Relaxed structures: Fm-3m Ni(111) on R-3m Ca2PI(0001)

6 cells of Ni(111) on 2 of Ca2PI(0001), with [1-21] along [11-20]; the film is strained by +0.9% and +0.9% in the plane and −1.1% along its normal. The learned potential PET-MAD placed the film on the substrate, for up to three pairs of terminations. DFT then relaxed up to 6 Å on each side of the interface, with the rest of the substrate held and the rest of the film rigid, and the same atoms of each slab alone.

The interface (12 Ca, 6 I, 36 Ni and 6 P atoms), relaxed in r2SCAN+rVV10:
60
Lattice="-2.1445 3.7144 0 -6.4335 -3.7144 0 0 0 48" pbc="T T F"
I -2.27 1.164 7.423
Ca -2.283 3.631 9.469
Ca -4.184 0.055 9.648
P -6.433 -1.239 10.855
P -4.295 2.469 11.09
Ca -6.489 1.204 12.331
Ca -2.096 1.263 12.411
I -4.289 0 14.644
I 0 0 14.644
Ca -6.434 -1.238 16.927
Ca -2.145 -1.238 16.927
P -4.289 -2.476 18.334
P -2.145 1.238 18.334
Ca -4.289 0 19.741
Ca 0 0 19.741
I -6.434 -1.238 22.024
I -2.145 -1.238 22.024
Ca -6.478 1.204 24.224
Ca -2.075 1.263 24.31
P -4.31 -0.019 25.573
P -8.527 0.009 25.731
Ca -4.386 2.417 26.944
Ca -6.299 -1.193 27.18
I -2.19 1.208 28.651
Ni -5.015 -1.286 30.646
Ni -7.097 -2.501 30.707
Ni -2.917 -0.1 30.711
Ni -7.128 -0.025 30.682
Ni -5.054 1.168 30.682
Ni -2.893 2.456 30.759
Ni -5.732 -2.535 32.645
Ni -3.574 -1.293 32.647
Ni -5.721 -0.067 32.657
Ni -1.441 -0.048 32.671
Ni -3.592 1.186 32.682
Ni -1.438 2.433 32.681
Ni -6.445 -1.282 34.644
Ni -4.305 -0.047 34.645
Ni -6.447 1.193 34.645
Ni -2.16 1.197 34.659
Ni -4.307 2.434 34.655
Ni -2.158 3.676 34.654
Ni -5.026 -1.267 36.644
Ni -7.171 -0.029 36.644
Ni -2.882 -0.029 36.644
Ni -5.026 1.209 36.644
Ni -0.737 1.209 36.644
Ni -2.882 2.447 36.644
Ni -5.741 -2.505 38.626
Ni -3.597 -1.267 38.626
Ni -5.741 -0.029 38.626
Ni -1.452 -0.029 38.626
Ni -3.597 1.209 38.626
Ni -1.452 2.447 38.626
Ni -6.456 -1.267 40.608
Ni -4.312 -0.029 40.608
Ni -6.456 1.209 40.608
Ni -2.167 1.209 40.608
Ni -4.312 2.447 40.608
Ni -2.167 3.685 40.608

The slab of R-3m Ca2PI(0001) alone (12 Ca, 6 I and 6 P atoms), relaxed in r2SCAN+rVV10:
24
Lattice="-2.1445 3.7144 0 -6.4335 -3.7144 0 0 0 35.84" pbc="T T F"
I -2.27 1.164 7.006
Ca -2.283 3.631 9.052
Ca -4.184 0.055 9.231
P -6.433 -1.239 10.438
P -4.295 2.469 10.674
Ca -6.489 1.204 11.914
Ca -2.096 1.263 11.994
I -4.289 0 14.227
I 0 0 14.227
Ca -6.434 -1.238 16.51
Ca -2.145 -1.238 16.51
P -4.289 -2.476 17.917
P -2.145 1.238 17.917
Ca -4.289 0 19.324
Ca 0 0 19.324
I -6.434 -1.238 21.607
I -2.145 -1.238 21.607
Ca -4.241 -2.447 23.925
Ca -2.189 1.214 23.85
P -6.428 -3.709 25.168
P -4.292 0 25.402
Ca -6.541 -1.298 26.596
Ca -2.009 -1.158 26.779
I -2.011 1.318 28.837

The strained slab of Fm-3m Ni(111) alone (36 Ni atoms), relaxed in r2SCAN+rVV10:
36
Lattice="-2.1445 3.7144 0 -6.4335 -3.7144 0 0 0 23.04" pbc="T T F"
Ni -5.015 -1.288 6.575
Ni -7.16 -0.05 6.575
Ni -2.871 -0.05 6.575
Ni -5.015 1.188 6.575
Ni -0.726 1.188 6.575
Ni -2.871 2.426 6.575
Ni -5.727 -2.532 8.537
Ni -3.582 -1.294 8.537
Ni -5.727 -0.056 8.537
Ni -1.438 -0.056 8.537
Ni -3.582 1.182 8.537
Ni -1.438 2.421 8.537
Ni -6.444 -1.29 10.521
Ni -4.3 -0.052 10.521
Ni -6.444 1.186 10.521
Ni -2.155 1.187 10.521
Ni -4.3 2.425 10.521
Ni -2.155 3.663 10.521
Ni -5.016 -1.286 12.511
Ni -7.161 -0.048 12.511
Ni -2.872 -0.048 12.511
Ni -5.016 1.19 12.511
Ni -0.727 1.19 12.511
Ni -2.872 2.428 12.511
Ni -5.731 -2.524 14.493
Ni -3.587 -1.286 14.493
Ni -5.731 -0.048 14.493
Ni -1.442 -0.048 14.493
Ni -3.587 1.19 14.493
Ni -1.442 2.428 14.493
Ni -6.446 -1.286 16.475
Ni -4.302 -0.048 16.475
Ni -6.446 1.19 16.475
Ni -2.157 1.19 16.475
Ni -4.302 2.428 16.475
Ni -2.157 3.666 16.475
